Relaxed structures from a DFT study of a Ga vacancy near the interface of Al2O3 on GaN(0001)

They can include metastable forms and reference structures, such as a clean host or a free molecule. Learned potentials proposed many of the starting structures, and made any amorphous part.

A periodic cell (Al104Ga149H8N150O158, charge -2, net moment 1 μB), relaxed in HSE06:
569
Lattice="11.037 11.47 0 -11.92 11.47 0 -0.3313 -0.3754 23.6772" pbc="T T T"
N -3.646 5.482 0.047
N 0.779 10.073 0.015
N -4.063 16.966 0.04
N 2.524 4.003 0.058
N -0.544 4.781 0.072
N -3.182 13.925 0.107
N 8.278 13.912 0.126
N 2.067 15.469 0.087
N -0.975 16.256 0.131
N 0.343 21.559 0.05
N 0.328 1.685 0.189
N 4.742 6.259 0.162
N 1.67 7.056 0.236
N -4.537 8.549 0.15
N 6.953 8.547 0.15
N -7.586 9.362 0.192
N 3.885 9.35 0.162
N -5.391 11.641 0.233
N 6.083 11.632 0.23
N -0.117 13.154 0.186
N 4.284 17.731 0.182
N -1.462 7.824 0.29
N -2.342 10.886 0.262
N 9.144 10.882 0.291
N 1.23 18.533 0.265
N -1.883 19.3 0.298
Ga -1.015 3.017 0.748
Ga 2.525 10.61 0.726
Ga 4.695 12.936 0.669
Ga -6.765 12.955 0.678
Ga -9.769 13.67 0.694
Ga 1.705 13.654 0.699
Ga -4.568 15.205 0.672
Ga 6.892 15.196 0.68
Ga -7.618 15.935 0.743
Ga 1.201 5.234 0.763
Ga -1.915 5.987 0.779
Ga -4.938 6.744 0.771
Ga 3.465 7.562 0.805
Ga 0.321 8.345 0.812
Ga -5.821 9.828 0.827
Ga 5.648 9.819 0.81
Ga -8.939 10.63 0.75
Ga -0.526 11.326 0.773
Ga -3.627 12.198 0.841
Ga -1.451 14.476 0.771
Ga 3.852 15.933 0.759
Ga 0.774 16.713 0.81
Ga -2.352 17.472 0.809
Ga -5.374 18.215 0.77
Ga 3.028 19.045 0.831
Ga -0.109 19.829 0.845
Ga -0.964 22.812 0.805
Ga -2.811 9.082 0.873
Ga 8.673 9.079 0.891
Ga 7.843 12.191 0.86
N 2.111 2.207 2.665
N -0.979 2.975 2.704
N 4.306 4.494 2.704
N 1.223 5.263 2.711
N -1.872 6.012 2.732
N -4.956 6.791 2.728
N 6.529 6.79 2.727
N 3.436 7.563 2.737
N 0.348 8.332 2.745
N 5.646 9.856 2.747
N -8.94 10.63 2.714
N 2.537 10.623 2.69
N -0.529 11.379 2.717
N 10.952 11.38 2.744
N -6.738 12.92 2.667
N 4.739 12.912 2.657
N 1.668 13.677 2.667
N -1.42 14.45 2.72
N -4.525 15.205 2.673
N 6.946 15.198 2.674
N 3.86 15.964 2.718
N 0.784 16.74 2.75
N -2.764 9.097 2.793
N 8.722 9.094 2.811
N -5.837 9.863 2.761
N -3.637 12.171 2.767
N 7.843 12.161 2.782
N -2.308 17.491 2.757
N 2.992 19.041 2.765
N -0.089 19.808 2.777
Ga -8.492 12.417 3.349
Ga 2.987 12.407 3.331
Ga -0.09 13.17 3.347
Ga -6.283 14.694 3.335
Ga 5.194 14.686 3.333
Ga 0.352 1.709 3.357
Ga 2.544 3.985 3.351
Ga -0.537 4.753 3.369
Ga -3.64 5.502 3.352
Ga 4.759 6.276 3.353
Ga 1.668 7.043 3.37
Ga -1.426 7.803 3.368
Ga -4.528 8.573 3.399
Ga 6.952 8.573 3.403
Ga -7.611 9.366 3.381
Ga 3.866 9.356 3.356
Ga 0.79 10.112 3.381
Ga -2.303 10.89 3.379
Ga 9.179 10.889 3.404
Ga -5.414 11.662 3.369
Ga 6.062 11.655 3.365
Ga -3.196 13.96 3.369
Ga 8.286 13.96 3.364
Ga 2.105 15.45 3.365
Ga -0.979 16.225 3.392
Ga -4.081 16.975 3.363
Ga 4.32 17.748 3.364
Ga 1.231 18.521 3.405
Ga -1.862 19.279 3.399
Ga 0.354 21.592 3.412
N 0.357 1.704 5.315
N -2.729 2.479 5.317
N 2.548 3.993 5.305
N -0.524 4.754 5.313
N -3.627 5.525 5.298
N 4.767 6.297 5.301
N 1.675 7.049 5.308
N -1.412 7.816 5.31
N -4.513 8.598 5.333
N 6.976 8.597 5.343
N -7.607 9.367 5.33
N 3.88 9.364 5.298
N 0.791 10.119 5.319
N -2.293 10.898 5.317
N 9.195 10.891 5.348
N -5.399 11.662 5.316
N 6.085 11.661 5.311
N -8.494 12.418 5.308
N 2.991 12.422 5.285
N -0.087 13.18 5.301
N -3.175 13.952 5.322
N -6.273 14.706 5.294
N 5.206 14.704 5.29
N 2.106 15.465 5.322
N -0.969 16.232 5.343
N -4.063 16.997 5.311
N 4.323 17.771 5.314
N -1.847 19.288 5.346
N 1.232 18.523 5.351
N 0.351 21.586 5.354
Ga -4.062 3.748 5.947
Ga 4.314 4.513 5.934
Ga -1.854 6.029 5.949
Ga 3.435 7.577 5.946
Ga -2.728 9.104 5.95
Ga 2.56 10.638 5.941
Ga 4.753 12.928 5.944
Ga 3.884 15.982 5.932
Ga -0.078 -0.067 6
Ga 2.109 2.223 5.987
Ga -0.96 2.98 5.978
Ga 1.233 5.275 5.981
Ga -4.936 6.807 5.952
Ga 6.533 6.805 5.951
Ga -8.034 7.578 5.965
Ga 0.355 8.322 5.963
Ga 8.754 9.103 5.978
Ga -5.835 9.878 5.968
Ga 5.641 9.878 5.955
Ga -8.924 10.642 5.987
Ga -0.529 11.399 5.961
Ga -3.625 12.16 5.959
Ga 7.857 12.166 5.961
Ga -6.729 12.929 5.952
Ga 1.67 13.68 5.968
Ga -1.404 14.443 5.975
Ga -4.51 15.219 5.952
Ga 0.793 16.742 5.997
Ga -2.303 17.504 5.971
Ga -0.086 19.802 6
N 2.107 2.229 7.948
N -0.946 2.968 7.933
N -4.051 3.75 7.888
N 4.318 4.533 7.876
N 1.233 5.28 7.924
N -1.846 6.021 7.876
N -4.92 6.835 7.89
N 6.56 6.831 7.89
N -8.031 7.589 7.914
N 3.451 7.6 7.875
N 0.371 8.33 7.894
N -2.712 9.129 7.873
N -5.836 9.895 7.911
N 5.658 9.901 7.898
N -8.928 10.643 7.935
N 2.569 10.653 7.876
N -0.513 11.406 7.905
N -3.619 12.16 7.909
N 7.873 12.16 7.911
N -6.736 12.937 7.896
N 4.752 12.939 7.886
N 1.671 13.689 7.928
N -1.388 14.444 7.933
N -4.496 15.229 7.898
N 3.889 16.003 7.874
N -2.295 17.508 7.919
N -3.131 20.578 7.925
N -11.975 11.395 7.956
N 0.795 16.75 7.967
N -0.071 19.797 7.953
Ga -2.721 2.477 8.543
Ga -3.604 5.548 8.542
Ga -6.68 6.32 8.507
Ga 4.774 6.329 8.499
Ga -4.466 8.637 8.528
Ga 6.998 8.632 8.51
Ga 3.88 9.377 8.525
Ga 0.808 10.093 8.504
Ga 6.092 11.693 8.547
Ga -3.172 13.94 8.532
Ga -6.281 14.726 8.502
Ga 5.213 14.722 8.501
Ga 2.151 15.464 8.546
Ga 0.357 1.7 8.641
Ga 2.565 4.026 8.58
Ga -0.534 4.774 8.576
Ga 1.689 7.079 8.632
Ga -1.399 7.816 8.569
Ga -7.595 9.378 8.562
Ga -10.671 10.104 8.623
Ga -2.269 10.888 8.562
Ga 9.212 10.902 8.581
Ga -5.399 11.687 8.556
Ga -8.491 12.426 8.589
Ga 3 12.414 8.57
Ga -0.079 13.154 8.615
Ga -0.996 16.236 8.579
Ga -4.064 17.016 8.558
Ga 1.264 18.544 8.596
Ga -1.834 19.275 8.589
N -6.657 6.342 10.434
N 4.851 6.342 10.414
N -1.52 7.782 10.406
N 7.034 8.691 10.441
N 0.917 10.362 10.403
N -6.269 14.741 10.423
N 5.207 14.744 10.424
N -2.717 2.477 10.482
N 2.608 4.005 10.542
N -0.547 4.76 10.54
N -3.649 5.527 10.484
N 1.832 7.003 10.498
N -4.483 8.706 10.457
N -7.611 9.388 10.508
N 3.907 9.408 10.465
N -2.244 10.912 10.514
N 9.246 10.912 10.529
N -5.425 11.738 10.504
N 6.084 11.748 10.492
N -8.515 12.414 10.543
N 2.996 12.439 10.524
N -3.161 13.948 10.465
N 2.186 15.472 10.507
N -4.067 17.02 10.52
N -1.815 19.243 10.544
N 0.347 1.67 10.642
N -10.657 10.041 10.588
N -0.078 13.153 10.611
N -1.011 16.243 10.554
N 1.3 18.523 10.586
Ga -4.066 3.747 11.04
Ga 5.674 9.947 11.04
Ga -4.513 15.208 11.04
Ga 0.814 16.71 11.013
Ga 4.392 4.587 11.052
Ga 1.243 5.351 11.094
Ga -1.858 6.112 11.12
Ga -4.893 6.894 11.058
Ga 6.553 6.896 11.071
Ga -7.933 7.599 11.139
Ga 3.487 7.606 11.065
Ga -2.625 9.097 11.079
Ga -5.822 9.937 11.072
Ga -1.431 14.43 11.128
Ga 3.968 16.05 11.079
Ga -3.109 20.606 11.088
Ga 2.132 2.255 11.196
Ga -0.997 2.989 11.169
Ga -8.92 10.635 11.217
Ga 2.628 10.641 11.211
Ga -3.622 12.156 11.153
Ga 7.869 12.173 11.183
Ga -6.764 13.014 11.159
Ga 4.743 13.017 11.156
Ga 1.704 13.707 11.192
Ga -11.962 11.308 11.298
Ga -0.507 11.306 11.271
Ga -2.355 17.511 11.269
Ga -0.069 19.728 11.263
H -3.586 12.123 12.692
H 7.907 12.106 12.727
O -4.808 7.386 12.846
O 6.673 7.436 12.831
O 4.023 7.581 12.848
O 0.694 16.532 12.848
O 1.09 5.076 12.927
O -2.362 6.18 12.94
O -7.487 7.488 12.947
O -2.325 9.002 12.948
O -6.09 9.976 12.899
O 5.426 10.065 12.866
O -7.112 13.426 12.933
O 4.392 13.377 12.945
O -4.57 14.846 12.862
O 6.839 14.833 12.859
O 4.34 16.228 12.937
O -7.046 16.255 12.904
O -2.769 20.475 12.92
O 1.843 2.438 13.047
O -0.119 10.75 13.038
O 1.411 13.962 13.04
O -1.136 3.062 13.136
O -8.878 10.823 13.11
O 2.639 10.894 13.083
O -1.507 14.517 13.065
O -2.838 17.639 13.136
O -0.635 22.223 13.101
O -0.159 19.356 13.184
Al -3.258 7.696 13.646
Al -6.277 14.773 13.733
Al -3.701 19.192 13.664
Al 0.539 3.579 13.799
Al 4.209 6.135 13.831
Al -6.064 8.366 13.844
Al 5.383 8.457 13.789
Al 5.166 14.762 13.754
Al 0.077 15.092 13.781
O 0.032 7.701 13.863
Al -7.271 10.833 13.948
Al 4.248 10.954 13.907
Al -3.171 14.39 13.879
Al -2.841 3.03 13.955
Al -0.742 9.287 13.959
Al 3.699 17.529 13.987
Al 0.457 17.877 13.953
Al -1.295 20.736 14.068
Al 0.95 6.326 14.253
Al -10.308 11.178 14.324
Al 1.215 11.232 14.311
Al -1.861 5.725 14.54
Al -9.026 13.861 14.5
Al 2.384 13.915 14.534
O 2.687 6.089 14.692
O -3.227 12.809 14.713
O 7.04 8.675 14.846
O 8.234 12.938 14.837
O -0.704 16.741 14.823
O 2.06 17.698 14.789
O -0.296 4.962 14.862
O -4.505 8.646 14.906
Al -2.555 17.231 14.906
O 5.175 6.932 15.046
O -7.188 9.366 14.993
O 4.327 9.479 14.956
O -6.374 11.925 15.001
O 5.107 11.989 15.039
O -7.716 14.987 15.006
O 3.668 15.069 15.014
O -2.843 4.404 15.076
O -6.161 6.733 15.118
O -0.019 12.348 15.102
O -2.258 19.122 15.113
O 0.448 0.814 15.197
O -2.337 7.286 15.194
O -1.939 10.235 15.183
O 9.477 10.323 15.212
O -8.863 12.211 15.226
O 2.6 12.277 15.221
O -5.201 14.446 15.209
O -2.913 15.514 15.174
O 0.817 9.806 15.287
Al -1.741 11.982 15.335
O 6.21 14.495 15.26
O 0.287 21.131 15.252
O 1.443 3.132 15.37
Al 9.734 12.055 15.379
O 0.915 14.674 15.367
Al -4.876 12.652 15.562
Al 6.582 12.712 15.637
O -4.359 17.432 15.69
Al -3.464 9.717 15.882
Al 8.013 9.691 15.94
Al 6.562 7.376 16.121
Al -4.896 7.414 16.346
Al -4.428 15.7 16.286
O 0.908 6.478 16.354
Al 2.633 6.477 16.401
Al -4.097 4.318 16.453
O -4.164 11.173 16.496
Al -7.413 12.311 16.489
Al 4.048 12.315 16.509
Al 1.971 17.966 16.536
Al -0.037 5.049 16.646
Al 4.094 9.177 16.631
O 7.277 11.13 16.557
Al 0.184 13.455 16.623
Al -0.593 16.528 16.622
Al 0.702 2.008 16.665
Al -7.423 9.172 16.681
Al -7.552 15.386 16.726
O -1.094 1.533 16.848
O 2.647 8.189 16.812
Al 0.962 8.998 16.813
O -1.579 12.901 16.825
Al 3.82 15.389 16.752
O -8.903 8.224 16.861
O 0.298 17.969 16.899
Al 0.534 20.587 16.903
O -3.951 6.069 17.016
Al -2.093 7.456 17.03
O -2.175 17.297 16.968
Al -2.288 19.081 17.021
O 8 8.32 17.084
O -1.468 5.804 17.196
O -3.498 8.555 17.178
O -5.773 12.9 17.185
O 5.688 12.902 17.244
O 5.353 8.077 17.348
O -8.103 13.816 17.307
O 3.319 13.799 17.307
O 3.251 5.178 17.413
O -6.198 8.099 17.41
O -0.721 8.659 17.36
O 5.364 15.793 17.449
O -5.982 15.965 17.366
O 2.741 16.67 17.439
O -1.149 20.375 17.446
O -7.521 10.762 17.466
O 3.969 10.751 17.46
O -0.461 15.023 17.514
O 0.167 3.601 17.583
O -2.955 3.753 17.748
O -3.395 15.276 17.768
Al -4.765 11.825 18.043
Al -2.351 13.901 18.019
Al -1.938 2.416 18.076
Al 6.689 11.817 18.087
O 1.046 12.848 18.113
O -10.377 12.842 18.151
O 1.517 9.782 18.419
O -9.932 9.848 18.496
Al -2.597 5.381 18.61
O -3.422 12.633 18.743
Al -2.858 16.813 18.693
O 8.056 12.606 18.774
Al -1.262 9.218 19.008
Al -8.627 13.774 18.989
Al 2.808 13.753 18.995
O -2.224 18.687 19.004
O -1.938 7.245 19.097
Al -6.447 7.656 19.105
Al 5.055 7.678 19.053
Al 1.054 11.386 19.141
Al -1.654 20.76 19.129
O -5.567 10.771 19.215
O -0.662 10.962 19.176
Al -10.389 11.437 19.234
Al -6.037 16.103 19.191
Al 5.383 16.053 19.23
O 1.573 6.598 19.332
O 5.889 10.766 19.252
O -1.076 22.476 19.33
Al 0.291 3.482 19.428
O 2.147 3.66 19.417
Al 2.902 5.316 19.353
O 4.632 6.009 19.402
O 3.709 8.783 19.42
O -2.793 10.115 19.426
O 8.681 10.1 19.392
Al -7.385 10.645 19.368
Al 4.061 10.623 19.354
Al -0.157 14.922 19.395
O 1.659 15.129 19.367
Al 2.449 16.771 19.395
O 4.163 17.457 19.44
O -0.909 2.17 19.514
O -7.759 8.81 19.462
O -1.359 13.633 19.498
O -1.226 16.419 19.463
O 1.209 18.108 19.474
O -0.893 4.902 19.614
Al 1.877 8.402 19.605
O 2.909 12.029 19.594
O -8.516 12.06 19.634
Al -2.062 11.919 19.659
Al 9.42 11.949 19.715
O -7.105 14.734 19.678
O 4.301 14.698 19.73
O -4.389 16.665 19.7
Al 1.48 19.912 19.673
O -4.014 5.096 19.755
Al -0.335 6.644 19.82
Al -4.375 9.651 19.846
Al -0.654 18.127 19.826
O 6.476 8.086 19.944
Al 7.102 9.672 19.875
O -5.012 8.07 19.955
O 0.055 8.475 20.048
O -0.343 19.963 20.098
O 1.083 11.141 21.094
O -10.341 11.182 21.152
O 0.529 3.595 21.327
O 3.02 5.169 21.29
O -7.496 10.611 21.339
O 3.931 10.593 21.312
O 0.064 15.079 21.323
O 2.561 16.592 21.32
O 1.995 8.596 21.432
O -2.599 12.089 21.402
O 8.857 12.086 21.431
O 6.246 13.517 21.376
O -5.186 13.56 21.351
O -9.46 8.645 21.49
O -6.124 16.245 21.53
O -2.567 3.816 21.614
O -0.706 6.345 21.59
O -4.266 9.739 21.627
O 7.226 9.744 21.643
O 2.897 13.715 21.56
O -8.504 13.753 21.558
Al -6.679 14.408 21.557
Al 4.756 14.379 21.583
O -2.967 15.323 21.586
O 5.308 16.208 21.57
O -1.155 17.782 21.565
Al -3.922 5.089 21.654
O -3.5 6.885 21.739
O -6.68 7.62 21.75
O 4.814 7.633 21.74
Al 0.428 9.546 21.731
Al -8.748 11.922 21.681
Al 2.663 11.888 21.655
Al -4.327 16.594 21.651
O -3.911 18.385 21.727
Al 2.234 3.645 21.835
Al -0.914 4.522 21.816
O -1.472 9.241 21.765
O -1.902 20.726 21.76
Al 0.023 21.062 21.786
Al -4.872 8.05 21.891
Al 6.613 8.058 21.894
Al -3.57 13.592 21.896
Al 7.863 13.584 21.923
Al 1.762 15.092 21.875
Al -1.329 15.986 21.927
Al 4.465 5.891 21.98
Al -7.829 8.995 22.014
Al 3.618 8.972 21.98
Al 4 17.345 22
Al -1.895 7.515 22.142
Al -2.737 10.459 22.113
Al 8.747 10.463 22.153
Al -2.305 18.99 22.152
H -0.02 1.29 22.848
H -0.473 12.766 22.845
H 1.331 6.713 22.895
H -5.691 11.231 22.892
H 5.793 11.236 22.889
H 0.898 18.186 22.925
N 2.626 11.963 23.641
N -8.832 11.981 23.655
N -6.661 14.334 23.653
N 4.788 14.319 23.662
